Relaxed crystal structures

NaHoS2 (R-3m), relaxed in r2SCAN:
{"group": "R-3m", "cell": {"a": 3.947, "c": 19.8}, "sites": [["Na", "3a", 0, 0, 0], ["Ho", "3b", 0, 0, 0.5], ["S", "6c", 0, 0, 0.2426]]}

Ho2S3 (R-3c), relaxed in r2SCAN:
{"group": "R-3c", "cell": {"a": 6.84, "c": 18.398}, "sites": [["Ho", "12c", 0, 0, 0.3503], ["S", "18e", 0.3019, 0, 0.25]]}

CsHoS2 (R-3m), relaxed in r2SCAN:
{"group": "R-3m", "cell": {"a": 4.059, "c": 24.165}, "sites": [["Cs", "3a", 0, 0, 0], ["Ho", "3b", 0, 0, 0.5], ["S", "6c", 0, 0, 0.2269]]}

K3HoS3 (C2/m), relaxed in r2SCAN:
{"group": "C2/m", "cell": {"a": 8.795, "b": 13.605, "c": 7.818, "beta": 98.58}, "sites": [["K", "4g", 0, 0.2479, 0], ["K", "4h", 0, 0.1822, 0.5], ["K", "4i", 0.6171, 0, 0.37], ["Ho", "4i", 0.1848, 0, 0.1392], ["S", "4i", 0.0984, 0, 0.802], ["S", "8j", 0.3173, 0.1512, 0.2743]]}

Ho2S3 (P6322), relaxed in r2SCAN:
{"group": "P6_322", "cell": {"a": 6.634, "c": 6.519}, "sites": [["Ho", "2b", 0, 0, 0.25], ["Ho", "2c", "1/3", "2/3", 0.25], ["S", "6g", 0.3254, 0, 0]]}

Cs2NaHoS3 (C2/m), relaxed in r2SCAN:
{"group": "C2/m", "cell": {"a": 6.955, "b": 19.338, "c": 7.665, "beta": 106.73}, "sites": [["Cs", "4i", 0.7346, 0, 0.326], ["Cs", "4h", 0, 0.3117, 0.5], ["Na", "4g", 0, 0.2719, 0], ["Ho", "4g", 0, 0.0951, 0], ["S", "4i", 0.2303, 0, 0.2], ["S", "8j", 0.8523, 0.1699, 0.2018]]}

HoScS3 (R32), relaxed in r2SCAN:
{"group": "R32", "cell": {"a": 6.657, "c": 18.005}, "sites": [["Ho", "6c", 0, 0, 0.0992], ["Sc", "6c", 0, 0, 0.4021], ["S", "9d", 0.3177, 0, 0], ["S", "9e", 0.7074, 0, 0.5]]}

Ho3AlS6 (R3), relaxed in r2SCAN:
{"group": "R3", "cell": {"a": 6.659, "c": 17.757}, "sites": [["Ho", "3a", 0, 0, 0.099], ["Ho", "3a", 0, 0, 0.8964], ["Ho", "3a", 0, 0, 0.6018], ["Al", "3a", 0, 0, 0.4006], ["S", "9b", 0.2964, -0.0385, -0.0025], ["S", "9b", 0.7045, -0.0157, 0.4901]]}

HoScS3 (R32), relaxed in PBEsol:
{"group": "R32", "cell": {"a": 6.599, "c": 17.807}, "sites": [["Ho", "6c", 0, 0, 0.0991], ["Sc", "6c", 0, 0, 0.4022], ["S", "9d", 0.3178, 0, 0], ["S", "9e", 0.7081, 0, 0.5]]}

HoLuS3 (R32), relaxed in r2SCAN:
{"group": "R32", "cell": {"a": 6.786, "c": 18.324}, "sites": [["Ho", "6c", 0, 0, 0.0998], ["Lu", "6c", 0, 0, 0.4007], ["S", "9d", 0.3066, 0, 0], ["S", "9e", 0.7004, 0, 0.5]]}
